Relaxed structures: amorphous SiO2/HfO2 with an oxide layer of 75% W and 25% Gd

Each slab has the added oxide between SiO2 below and HfO2 above. Learned potentials melted, quenched and relaxed it. DFT then relaxed only its middle, for up to 12 steps.

A slab (Gd2Hf24O117Si24W6), relaxed in r2SCAN:
173
Lattice="10.5 0 0 0 10.5 0 0 0 30" pbc="T T F"
O 3.533 9.895 5.027
O 1.272 0.677 5.116
O 3.287 2.171 5.083
O 3.229 7.18 5.377
O 9.991 2.781 5.47
Si 2.821 0.724 5.63
O 2.45 4.68 5.594
O 9.232 0.253 5.819
O 5.011 3.895 5.771
Si 0.002 1.269 5.877
O 7.404 2.807 5.926
Si 3.462 3.5 5.99
Si 3.416 8.642 6.058
Si 2.376 6.126 6.288
Si 8.826 3.444 6.398
O 0.836 6.633 6.45
O 8.62 5.064 6.497
Si 6.089 3.212 6.774
O 1.993 8.897 6.854
O 7.237 9.408 6.945
O 4.726 8.61 6.991
Si 8.752 9.887 7.119
O 3.221 0.674 7.236
O 6.768 6.92 7.19
O 9.786 8.64 7.291
O 0.48 1.343 7.437
Si 0.744 7.982 7.38
O 5.498 1.942 7.596
O 3.233 3.182 7.589
Si 7.53 5.58 7.613
Si 6.188 8.374 7.608
O 6.457 4.384 7.825
O 3.021 6.167 7.803
O 9.069 2.975 7.94
Si 3.953 1.817 8.138
O 8.807 0.345 8.438
Si 9.789 1.639 8.497
O 1.062 7.537 8.908
O 8.179 5.784 9.11
Si 2.502 6.833 9.198
O 6.37 8.574 9.201
O 3.789 1.386 9.629
O 3.526 7.974 9.751
O 10.235 1.813 10.039
O 2.356 5.738 10.368
O 5.954 0.197 10.704
O 9.53 4.196 10.743
Si 8.414 5.365 10.661
Si 6.512 9.159 10.699
Si 4.444 0.758 10.946
Si 10.205 2.84 11.284
Si 3.845 8.465 11.276
O 7.957 9.014 11.394
O 7.05 4.949 11.451
O 9.086 6.613 11.46
O 3.504 10.034 11.458
O 5.436 8.305 11.583
O 1.239 2.956 11.845
O 4.449 5.234 11.836
O 4.413 2.026 11.895
Si 2.982 5.894 11.859
O 3.051 7.475 12.272
O 9.319 2.407 12.602
Si 5.889 5.056 12.603
W 9.085 8.076 12.649
O 10.474 9.066 12.572
O 1.974 5.213 12.896
Si 1.752 3.654 13.225
Si 4.59 2.487 13.408
O 5.743 3.617 13.407
O 6.115 6.234 13.648
O 3.159 3.168 13.888
O 10.105 6.694 13.955
O 8.112 8.48 14.103
Si 9.592 2.768 14.158
O 4.826 1.161 14.295
O 0.527 3.518 14.285
O 2.165 0.533 14.79
O 8.471 3.685 14.885
O 9.658 1.334 14.982
Gd 6.24 7.746 15.159
O 7.072 0.197 15.603
O 1.995 5.684 15.607
W 0.355 6.35 15.569
W 3.64 0.476 15.68
O 4.659 9.332 15.766
O 6.046 4 16.206
O 7.51 6.209 16.2
W 8.52 0.76 16.327
O 0.509 7.963 16.382
W 7.712 4.476 16.495
O 9.86 5.244 16.549
O 3.868 1.982 16.586
Gd 3.805 4.428 16.601
O 4.489 6.733 16.57
O 1.597 3.355 17.095
O 8.101 2.254 17.165
O 2.707 9.862 17.194
O 9.106 9.807 17.325
Hf 4.258 8.322 17.596
O 6.339 8.622 17.741
Hf 0.917 9.2 17.948
O 7.775 4.466 18.342
O 10.491 1.152 18.471
W 1.229 2.602 18.628
O 4.492 4.264 18.609
O 2.309 7.81 18.576
O 2.61 1.454 18.776
O 9.919 8.064 18.887
Hf 7.862 8.898 18.886
O 10.13 3.656 19.39
O 4.641 7.376 19.495
O 7.931 0.288 19.649
O 4.627 0.089 19.668
O 2.185 3.867 19.797
O 7.819 7.109 19.913
O 1.102 9.867 19.94
Hf 7.921 3.804 20.199
O 6.329 2.537 20.354
Hf 4.634 3.843 20.427
Hf 2.799 7.265 20.412
Hf 2.791 0.463 20.497
Hf 9.931 0.55 20.516
Hf 9.729 7.232 20.649
Hf 6.129 0.488 20.747
O 1.042 6.215 20.675
O 6.398 5.056 20.768
O 6.507 9.012 20.813
O 1.021 1.852 20.865
Hf 6.009 7.057 20.851
Hf 0.625 4.169 20.972
O 9.16 5.284 21.225
O 3.804 5.654 21.23
O 9.269 9.121 21.247
O 3.798 2.081 21.264
O 8.887 2.194 21.25
O 3.246 9.011 21.271
O 5.061 0.321 22.824
O 10.313 0.311 22.839
O 5.062 3.818 22.825
O 10.315 3.812 22.841
O 5.063 7.319 22.821
O 10.314 7.315 22.842
O 2.534 0.315 23.02
O 7.787 0.324 23.031
O 2.537 3.818 23.023
O 7.788 3.821 23.03
O 2.534 7.317 23.018
O 7.791 7.322 23.03
Hf 3.654 2.067 23.306
Hf 8.905 2.071 23.325
Hf 3.653 5.57 23.305
Hf 8.905 5.57 23.326
Hf 3.653 9.067 23.303
Hf 8.905 9.073 23.324
Hf 1.072 0.313 24.419
Hf 6.313 0.323 24.413
Hf 1.074 3.814 24.42
Hf 6.315 3.821 24.413
Hf 1.073 7.315 24.42
Hf 6.315 7.322 24.41
O 2.224 2.064 24.838
O 5.024 2.074 24.781
O 7.465 2.074 24.848
O 10.282 2.064 24.794
O 2.22 5.569 24.838
O 5.022 5.575 24.78
O 7.462 5.572 24.843
O 10.277 5.563 24.799
O 2.222 9.062 24.838
O 5.022 9.072 24.777
O 7.462 9.074 24.844
O 10.278 9.071 24.797

A slab (Gd2Hf24O117Si24W6), relaxed in r2SCAN:
173
Lattice="10.5 0 0 0 10.5 0 0 0 30" pbc="T T F"
O 6.418 1.572 5.173
O 6.151 4.342 5.199
O 4.098 6.416 5.174
O 1.29 6.825 5.218
O 8.534 3.008 5.346
O 9.166 7.465 5.318
O 7.341 9.453 5.479
O 0.769 2.7 5.745
Si 6.956 3.012 5.742
O 6.619 6.899 5.75
O 4.811 10.078 5.738
O 10.021 4.987 5.807
Si 5.498 5.743 5.806
Si 6.309 0.128 5.932
Si 10.364 6.546 5.948
Si 2.75 7.057 5.913
Si 7.791 7.989 6.032
O 2.774 8.665 6.144
O 2.642 0.963 6.203
Si 9.867 3.431 6.153
Si 3.431 10.082 6.566
Si 2.055 2.389 6.701
O 3.116 3.634 6.721
O 5.06 5.32 7.312
O 2.64 6.227 7.307
O 6.863 2.955 7.375
O 6.517 0.387 7.517
O 10.346 6.828 7.559
O 8.091 8.083 7.64
O 9.66 3.035 7.728
Si 3.524 4.917 7.665
O 3.594 10.123 8.173
O 1.585 2.335 8.259
Si 6.589 1.735 8.402
Si 9.029 7.041 8.479
O 8.13 5.674 8.653
Si 0.032 2.169 8.82
O 10.102 0.572 8.96
O 5.139 2.031 9.084
O 3.303 4.55 9.193
O 1.492 9.393 9.295
O 9.635 8.223 9.538
Si 3.024 9.768 9.619
O 7.557 1.394 9.706
Si 10.466 9.631 9.688
O 5.738 5.004 10.008
Si 7.266 5.471 10.066
O 10.303 2.879 10.279
O 3.279 0.673 10.422
O 3.616 8.447 10.361
Si 4.23 4.657 10.505
Si 4.526 1.707 10.563
O 7.356 6.939 10.737
O 8.03 4.254 10.816
O 10.329 5.401 11.135
Si 7.26 0.664 11.166
O 4.164 3.175 11.207
Si 9.566 3.972 11.237
O 7.665 9.584 11.159
O 0.023 9.987 11.308
O 5.681 0.941 11.43
O 3.644 5.894 11.36
O 1.443 7.463 11.5
Si 3.102 7.429 11.557
Si 7.782 8.075 11.84
Si 0.133 6.702 12.063
O 9.339 7.66 12.217
O 8.096 1.335 12.404
O 2.506 0.096 12.829
O 9.489 3.495 12.803
W 0.834 10.266 12.947
O 3.565 7.971 12.96
O 6.844 8.01 13.113
O 0.028 1.292 13.521
Si 9.077 2.067 13.464
O 0.537 6.101 13.522
O 0.587 9.024 14.2
Gd 5.122 8.148 14.347
O 4.979 10.476 14.722
O 4.241 5.841 14.882
O 8.64 2.027 15.021
W 0.613 5.705 15.329
O 1.477 4.245 15.573
O 2.09 0.687 15.694
O 9.414 5.505 15.919
W 3.75 0.116 16.017
O 6.746 5.273 15.956
O 6.595 8.08 16.229
O 3.35 8.891 16.186
O 1.33 7.003 16.299
W 4.992 5.361 16.401
Gd 0.928 9.218 16.462
O 9.266 8.407 16.585
O 7.458 0.149 16.784
W 8.791 1.836 16.981
O 10.06 0.45 17.167
O 7.268 2.877 17.236
O 4.439 3.837 17.201
O 9.749 3.309 17.257
Hf 8.146 4.734 17.329
W 7.701 8.957 17.28
O 4.653 6.782 17.425
O 4.337 0.63 17.649
O 6.492 5.115 18.722
O 6.35 8.879 18.833
O 8.643 1.467 18.948
O 8.879 5.774 18.885
O 0.912 8.921 18.877
O 1.135 1.577 19.033
O 1.108 5.769 18.95
O 8.827 8.847 19.024
O 3.785 8.796 19.219
O 5.903 1.791 19.338
Hf 5.075 3.638 19.288
Hf 10.315 0.193 19.413
Hf 10.356 7.155 19.439
O 3.909 5.336 19.506
Hf 4.885 7.092 19.469
Hf 5.026 10.471 19.495
Hf 7.73 5.274 20.59
Hf 2.165 5.393 20.577
Hf 7.531 1.906 20.653
Hf 2.021 2.002 20.735
O 3.716 3.109 20.691
O 6.484 7.05 20.691
Hf 7.618 8.807 20.681
Hf 2.319 8.913 20.657
O 6.381 3.73 20.83
O 6.466 10.447 20.911
O 1.107 0.013 20.998
O 3.682 0.163 20.977
O 8.816 3.56 21.034
O 1.196 3.731 21.002
O 1.145 7.236 20.972
O 8.977 0.093 21.064
O 9.008 7.103 21.074
O 3.682 7.192 21.123
O 2.578 1.84 22.727
O 7.828 1.84 22.73
O 2.578 5.342 22.728
O 7.828 5.341 22.73
O 2.579 8.84 22.727
O 7.828 8.838 22.729
O 5.107 1.839 22.925
O 10.355 1.837 22.93
O 5.107 5.338 22.924
O 10.356 5.337 22.928
O 5.106 8.84 22.924
O 10.357 8.838 22.927
Hf 3.995 0.09 23.212
Hf 9.245 0.085 23.215
Hf 3.995 3.59 23.211
Hf 9.244 3.587 23.216
Hf 3.994 7.089 23.21
Hf 9.244 7.087 23.215
Hf 1.331 1.837 24.315
Hf 6.58 1.838 24.315
Hf 1.332 5.336 24.315
Hf 6.581 5.338 24.315
Hf 1.333 8.836 24.314
Hf 6.58 8.838 24.314
O 0.186 0.086 24.74
O 2.628 0.089 24.684
O 5.435 0.09 24.737
O 7.877 0.088 24.687
O 0.186 3.587 24.743
O 2.627 3.589 24.683
O 5.435 3.59 24.738
O 7.876 3.59 24.689
O 0.188 7.087 24.74
O 2.628 7.089 24.686
O 5.436 7.09 24.736
O 7.877 7.089 24.689

A slab (Gd2Hf24O117Si24W6), relaxed in r2SCAN:
173
Lattice="10.5 0 0 0 10.5 0 0 0 30" pbc="T T F"
O 2.559 4.74 5.017
O 4.433 6.752 5.03
O 5.259 4.156 5.086
O 10.474 4.151 5.354
Si 4.066 5.213 5.464
O 2.59 8.597 5.463
O 5.133 9.379 5.526
O 5.955 1.586 5.571
O 10.284 9.016 5.742
O 7.864 3.404 5.764
Si 4.122 8.143 5.87
Si 6.244 3.152 5.951
Si 1.242 4.993 5.968
O 0.971 6.608 6
O 7.634 10.082 6.028
Si 6.064 0.06 6.185
Si 1.165 8.214 6.171
Si 9.262 3.897 6.428
Si 8.955 9.348 6.667
O 3.843 5.244 7.063
O 9.126 5.378 7.07
O 8.441 7.936 7.241
O 5.896 3.523 7.497
O 1.379 4.453 7.52
O 4.256 7.725 7.468
O 9.848 2.943 7.643
O 5.434 0.229 7.685
O 1.408 8.662 7.704
O 6.817 6.023 7.844
Si 8.358 6.497 7.921
O 9.446 10.3 7.881
Si 3.867 6.323 8.257
Si 0.545 3.571 8.617
Si 6.134 4.733 8.558
O 7.381 1.26 8.943
O 2.446 6.622 8.997
Si 5.814 0.892 9.118
Si 8.746 0.413 9.188
Si 1.883 8.157 9.167
O 1.731 2.621 9.28
O 4.857 5.494 9.269
O 8.85 6.566 9.466
O 7.174 4.132 9.63
O 5.139 2.206 9.834
O 3.191 8.844 9.842
O 9.832 1.305 9.95
O 10.206 3.967 9.964
O 8.193 9.718 10.1
O 0.668 8.488 10.157
O 5.285 10.274 10.18
O 2.757 0.687 10.838
Si 2.142 2.197 10.81
Si 3.805 9.953 10.787
Si 9.917 2.618 10.891
Si 8.734 6.588 11.095
Si 7.416 3.97 11.221
Si 4.874 2.646 11.4
O 3.329 3.123 11.442
O 8.462 2.761 11.585
O 7.684 7.733 11.581
Si 8.141 9.274 11.643
O 0.794 2.367 11.729
O 8.168 5.254 11.746
O 10.164 6.863 11.8
Si 0.36 8.342 11.767
O 5.948 3.755 11.854
O 9.663 9.398 12.195
O 4.288 9.515 12.337
O 5.122 1.454 12.487
O 7.031 10.104 12.481
O 1.669 8.514 12.625
Si 5.532 10.468 12.913
O 7.008 5.847 14.102
Gd 2.978 8.525 14.291
O 5.412 10.209 14.537
O 3.852 6.446 14.614
O 1.285 7.053 14.997
O 8.301 9.684 15.109
O 2.019 10.397 15.265
O 8.985 6.938 15.652
O 2.959 3.803 15.782
W 7.364 5.85 15.801
O 6.379 7.726 15.75
W 6.73 9.477 15.754
W 4.005 5.247 15.923
O 5.704 4.691 15.988
O 8.293 4.284 16.189
W 0.156 7.171 16.334
O 10.41 2.91 16.726
O 3.104 8.543 16.712
W 2.16 10.051 17.017
O 0.432 8.727 17.148
O 6.792 10.11 17.398
O 3.41 0.813 17.548
Gd 1.942 2.772 17.538
O 0.423 5.827 17.474
O 3.661 5.91 17.527
O 0.752 0.713 17.635
O 7.14 6.238 17.63
W 8.925 3.215 17.655
O 7.644 2.002 17.771
O 8.901 4.582 18.938
O 2.011 4.402 19.211
O 9.68 2.288 19.251
O 2.088 9.748 19.254
Hf 7.043 0.418 19.427
O 5.42 1.807 19.437
O 5.496 4.59 19.354
O 5.357 9.804 19.423
O 8.988 10.125 19.409
O 1.998 6.98 19.474
O 5.417 7.089 19.525
O 9.084 7.081 19.48
O 2.068 1.845 19.584
Hf 7.127 5.902 19.597
Hf 0.3 0.496 19.658
Hf 3.781 5.767 19.662
Hf 0.301 5.866 19.654
Hf 3.772 0.503 19.782
Hf 5.553 3.201 20.853
Hf 2.018 8.369 20.933
Hf 8.983 8.514 20.896
Hf 2.013 3.239 21.013
Hf 9.041 3.152 21.025
O 0.208 4.313 20.977
O 7.36 4.27 20.958
Hf 5.465 8.443 20.98
O 0.297 9.465 21.037
O 7.212 9.505 20.965
O 3.753 4.25 21.07
O 7.4 1.748 21.152
O 3.695 9.491 21.197
O 7.263 7.06 21.334
O 0.247 1.752 21.384
O 3.79 1.785 21.386
O 0.301 7.005 21.359
O 3.723 6.984 21.357
O 2.027 0.045 22.958
O 5.525 0.046 22.957
O 9.028 0.046 22.958
O 2.025 5.296 22.956
O 5.526 5.297 22.956
O 9.027 5.296 22.955
O 2.026 2.571 23.15
O 9.024 2.572 23.149
O 2.025 7.823 23.148
O 9.026 7.822 23.149
O 5.526 2.572 23.152
O 5.526 7.823 23.151
Hf 0.274 1.456 23.439
Hf 3.775 1.456 23.441
Hf 7.275 1.457 23.441
Hf 0.275 6.707 23.438
Hf 3.775 6.708 23.438
Hf 7.275 6.708 23.439
Hf 2.026 4.042 24.539
Hf 5.526 4.043 24.539
Hf 9.026 4.043 24.539
Hf 2.026 9.292 24.54
Hf 5.527 9.293 24.541
Hf 9.027 9.292 24.541
O 0.277 0.087 24.915
O 3.776 0.086 24.916
O 7.276 0.085 24.915
O 0.275 5.337 24.913
O 3.775 5.337 24.913
O 7.278 5.336 24.912
O 0.275 2.896 24.962
O 3.776 2.896 24.965
O 7.275 2.895 24.968
O 0.276 8.145 24.964
O 3.775 8.145 24.964
O 7.276 8.144 24.966

A slab (Gd2Hf24O117Si24W6), relaxed in r2SCAN:
173
Lattice="10.5 0 0 0 10.5 0 0 0 30" pbc="T T F"
O 8.712 0.802 5.095
O 0.924 1.578 5.21
O 3.571 0.845 5.262
O 9.361 3.34 5.337
O 3.072 6.178 5.251
O 2.744 3.464 5.351
O 8.337 8.736 5.536
O 6.132 10.405 5.493
Si 9.87 1.815 5.674
O 0.664 5.128 5.658
O 8.807 6.131 5.746
O 4.128 8.732 5.721
Si 2.43 1.911 5.779
Si 7.721 10.218 5.838
Si 2.249 4.91 5.899
Si 4.583 10.281 6.02
Si 9.651 4.77 6.08
Si 3.612 7.319 6.307
Si 8.448 7.494 6.577
O 4.711 6.505 7.185
O 9.931 1.533 7.278
O 7.008 7.413 7.271
O 2.352 7.602 7.316
O 2.51 1.845 7.406
O 2.392 4.998 7.524
O 7.852 10.403 7.451
O 4.439 0.126 7.623
O 9.295 4.494 7.653
O 7.606 2.42 7.947
O 9.434 7.773 7.854
O 6.715 4.896 8.035
Si 6.062 6.389 8.045
Si 8.604 1.15 8.132
Si 3.667 1.329 8.424
Si 7.96 3.932 8.405
Si 2.115 6.365 8.355
O 4.771 2.489 8.8
O 0.705 6.453 9.04
Si 10.135 7.623 9.271
O 3.169 6.235 9.588
O 5.759 6.695 9.587
O 2.711 0.884 9.651
O 8.758 1.16 9.769
O 0.333 9 9.844
O 8.327 3.794 9.986
Si 5.027 2.789 10.426
Si 4.541 5.973 10.38
O 9.299 6.985 10.509
O 4.822 4.395 10.652
O 6.465 2.211 10.797
Si 8.099 2.346 10.776
Si 2.41 1.523 11.124
O 1.703 2.995 11.306
O 2.486 8.443 11.273
Si 1.07 9.224 11.285
O 4.007 1.935 11.428
O 1.43 0.276 11.689
O 4.473 6.815 11.752
O 0.642 5.462 11.926
Si 10.051 6.682 11.912
O 8.608 2.35 12.272
Si 3.552 7.954 12.37
O 0.174 8.232 12.357
Si 1.251 4.027 12.509
O 8.106 9.235 12.515
O 4.368 9.288 12.858
O 8.904 6.295 12.966
O 2.569 4.634 13.416
O 0.466 3.217 13.579
O 2.823 7.312 13.689
O 2.989 1.326 13.78
W 4.347 0.283 13.991
W 8.905 9.186 14.031
O 5.072 5.869 14.059
O 9.772 0.203 14.243
O 5.932 1.125 14.252
Gd 9.132 2.589 14.356
Si 8.898 6.11 14.578
W 3.238 5.752 14.689
O 6.877 3.607 14.989
O 7.342 6.41 15.099
O 9.519 7.587 15.069
O 9.403 4.76 15.168
O 7.503 9.373 15.185
W 5.995 5.016 15.492
O 4.302 10.212 15.669
O 4.217 4.462 15.808
O 4.169 7.305 16.007
O 2.065 6.003 16.073
Hf 6.295 0.468 16.261
O 8.197 1.175 16.321
Gd 7.812 7.805 17.006
O 1.695 8.685 17.031
O 0.183 1.65 17.139
O 6.348 5.511 17.225
Si 9.402 0.686 17.296
W 2.955 7.448 17.331
O 6.275 9.326 17.386
O 9.503 9.534 17.442
O 5.606 1.812 17.52
O 3.777 6.144 18.613
O 3.762 8.541 18.612
O 1.471 7.021 18.768
O 9.352 7.145 18.821
O 9.099 1.046 18.878
Hf 0.391 8.826 18.946
O 4.414 3.607 19.01
O 1.591 3.854 18.966
O 9.602 3.857 19.032
O 6.819 3.587 19.055
O 6.528 7.341 19.072
O 1.19 0.167 19.159
Hf 0.447 2.139 19.154
Hf 5.662 5.349 19.184
O 6.715 0.439 19.265
O 4.294 0.489 19.323
W 5.666 2.07 19.422
Hf 0.374 5.421 19.407
Hf 5.608 9.238 19.352
Hf 3.075 7.171 20.441
Hf 2.758 0.083 20.514
Hf 8.294 3.748 20.53
Hf 3.023 3.787 20.474
Hf 8.146 7.299 20.5
Hf 8.284 0.322 20.573
O 2.024 2.003 20.612
O 7.183 5.49 20.606
O 1.799 8.747 20.578
O 9.643 9.106 20.657
O 1.872 5.535 20.813
O 7.139 9.07 20.772
O 7.106 2.068 20.872
O 4.483 5.546 20.939
O 9.737 2.049 20.99
O 4.592 2.262 20.997
O 9.664 5.588 20.991
O 4.363 8.906 20.996
O 3.3 0.292 22.611
O 8.553 0.287 22.61
O 3.301 3.78 22.602
O 8.556 3.798 22.602
O 3.307 7.269 22.608
O 8.559 7.298 22.6
O 0.579 0.288 22.816
O 5.825 0.29 22.805
O 0.578 3.791 22.803
O 5.83 3.789 22.79
O 0.586 7.292 22.8
O 5.831 7.285 22.791
Hf 4.709 2.041 23.092
Hf 9.966 2.041 23.094
Hf 4.71 5.535 23.086
Hf 9.966 5.544 23.087
Hf 4.717 9.035 23.089
Hf 9.966 9.039 23.099
Hf 2.05 0.287 24.199
Hf 7.297 0.291 24.19
Hf 2.05 3.787 24.191
Hf 7.294 3.793 24.182
Hf 2.049 7.283 24.193
Hf 7.299 7.289 24.182
O 0.899 2.042 24.624
O 3.34 2.04 24.568
O 6.147 2.046 24.615
O 8.586 2.047 24.556
O 0.896 5.541 24.62
O 3.339 5.527 24.562
O 6.145 5.54 24.611
O 8.586 5.548 24.553
O 0.901 9.033 24.63
O 3.341 9.031 24.556
O 6.15 9.037 24.614
O 8.589 9.04 24.566

A slab (Gd2Hf24O117Si24W6), relaxed in r2SCAN:
173
Lattice="10.5 0 0 0 10.5 0 0 0 30" pbc="T T F"
O 4.519 5.859 5.01
O 6.736 7.377 5.149
O 4.384 8.617 5.112
O 4.951 3.143 5.345
O 5.227 0.574 5.547
O 8.844 5.83 5.487
Si 5.155 7.275 5.533
O 8.979 3.137 5.686
O 2.621 10.382 5.799
O 0.638 4.596 5.944
Si 4.517 4.554 6.001
Si 4.161 9.939 6.018
Si 8.043 7.101 6.084
O 9.036 8.365 6.146
O 8.569 0.456 6.192
Si 9.541 4.578 6.203
O 1.422 2.11 6.254
Si 5.426 1.963 6.362
Si 8.461 1.982 6.708
O 3.075 4.313 6.694
Si 1.598 0.597 6.835
Si 1.624 3.633 6.808
O 6.899 2.22 6.927
Si 9.264 9.726 6.982
O 0.322 10.137 7.027
O 5.689 4.797 7.108
O 5.017 7.252 7.159
O 7.51 6.721 7.581
O 4.508 1.939 7.715
O 4.37 9.854 7.658
O 9.303 4.631 7.836
Si 6.006 6.187 7.88
O 9.339 2.092 8.089
O 2.257 0.732 8.313
O 1.1 3.578 8.361
O 8.564 9.489 8.45
Si 3.866 0.668 8.499
Si 10.008 3.449 8.721
O 5.625 5.979 9.403
O 4.347 0.725 10.015
O 6.95 0.137 10.082
Si 8.274 9.693 10.059
O 9.77 3.557 10.284
Si 4.997 5.723 10.847
O 7.81 8.295 10.777
Si 5.639 0.485 10.95
O 3.437 6.114 10.976
O 9.47 10.332 10.977
O 5.102 4.165 11.301
O 1.589 4.283 11.344
Si 0.268 3.372 11.557
O 0.554 1.804 11.76
O 6.016 1.786 11.82
O 5.918 6.613 11.805
O 5.185 9.799 11.926
Si 2.259 5.619 11.987
Si 7.277 7.456 12.054
Si 10.403 0.364 12.244
Si 5.963 3.282 12.341
O 8.46 6.392 12.398
O 7.399 3.957 12.512
O 1.386 6.753 12.636
O 9.969 4.093 12.766
O 0.92 9.8 12.848
Si 8.607 4.908 12.996
O 3.079 4.97 13.32
O 6.785 8.361 13.323
Si 5.319 9.125 13.383
O 9.427 0.825 13.501
O 5.214 3.254 13.824
O 3.983 8.407 13.86
O 2.445 2.254 13.954
Gd 1.797 8.28 14.152
W 3.457 3.566 14.373
O 5.602 10.369 14.469
O 8.567 5.068 14.616
Si 9.272 1.321 15.005
O 7.868 2.265 14.989
O 10.142 2.604 15.608
W 8.401 3.771 15.938
O 3.016 4.101 16.018
O 10.152 7.704 16.009
O 9.178 0.191 16.133
O 2.002 6.626 16.216
O 6.683 4.191 16.272
W 5.636 10.263 16.314
O 3.928 0.91 16.449
O 2.063 9.37 16.368
O 6.936 9.038 16.485
O 4.623 6.422 16.592
O 9.952 5.011 16.766
O 6.635 0.994 17.103
O 7.831 6.559 17.073
W 9.569 6.76 17.347
W 3.003 5.789 17.396
O 4.562 9.251 17.499
W 2.731 10.487 17.534
Hf 6.044 5.582 17.621
O 8.608 3.204 17.699
O 1.285 1.016 17.768
Gd 0.486 3.082 17.802
Hf 8.25 10.128 17.801
O 4.399 4.442 18.133
O 1.806 4.748 18.312
O 9.33 8.519 18.444
O 9.012 1.016 19.035
O 3.26 6.893 18.971
O 3.429 1.738 19.123
O 6.634 4.387 19.236
O 10.028 6.292 19.246
O 6.11 6.909 19.172
O 6.656 9.584 19.205
O 2.965 9.689 19.27
Hf 4.858 8.548 19.511
O 6.406 1.848 19.637
Hf 4.807 3.089 19.643
Hf 8.109 3.023 19.688
O 10.136 3.275 19.902
Hf 9.826 8.237 20.452
O 0.603 9.738 20.477
Hf 3.082 0.679 20.818
Hf 10.067 0.852 20.844
Hf 6.586 5.825 20.847
Hf 6.77 0.263 20.879
O 4.65 4.746 20.853
Hf 2.985 5.922 20.863
Hf 10.274 5.126 20.954
O 8.578 9.789 21.05
O 4.857 9.961 20.969
O 1.637 4.548 21.065
O 8.238 4.559 21.067
O 1.355 1.66 21.349
O 0.999 7.077 21.269
O 8.234 7.136 21.297
O 4.698 7.276 21.282
O 8.229 1.827 21.399
O 4.511 2.031 21.396
O 2.988 5.943 22.948
O 9.98 5.939 22.949
O 2.992 0.687 22.973
O 6.484 0.685 22.974
O 9.979 0.684 22.975
O 6.482 5.938 22.952
O 2.991 8.47 23.146
O 6.493 8.468 23.149
O 9.988 8.468 23.147
O 2.988 3.213 23.158
O 6.484 3.211 23.169
O 9.985 3.21 23.164
Hf 8.239 7.35 23.431
Hf 1.239 7.353 23.427
Hf 4.74 7.351 23.428
Hf 1.237 2.099 23.456
Hf 4.736 2.095 23.46
Hf 8.233 2.097 23.462
Hf 2.988 4.691 24.537
Hf 6.484 4.691 24.544
Hf 9.986 4.691 24.539
Hf 2.991 9.929 24.55
Hf 6.491 9.929 24.553
Hf 9.989 9.929 24.552
O 1.238 0.724 24.926
O 4.738 0.723 24.935
O 8.233 0.725 24.936
O 1.235 5.983 24.898
O 4.734 5.983 24.906
O 8.233 5.983 24.907
O 1.238 3.543 24.973
O 4.733 3.541 24.981
O 8.236 3.544 24.979
O 1.24 8.781 24.965
O 4.742 8.779 24.965
O 8.243 8.78 24.97
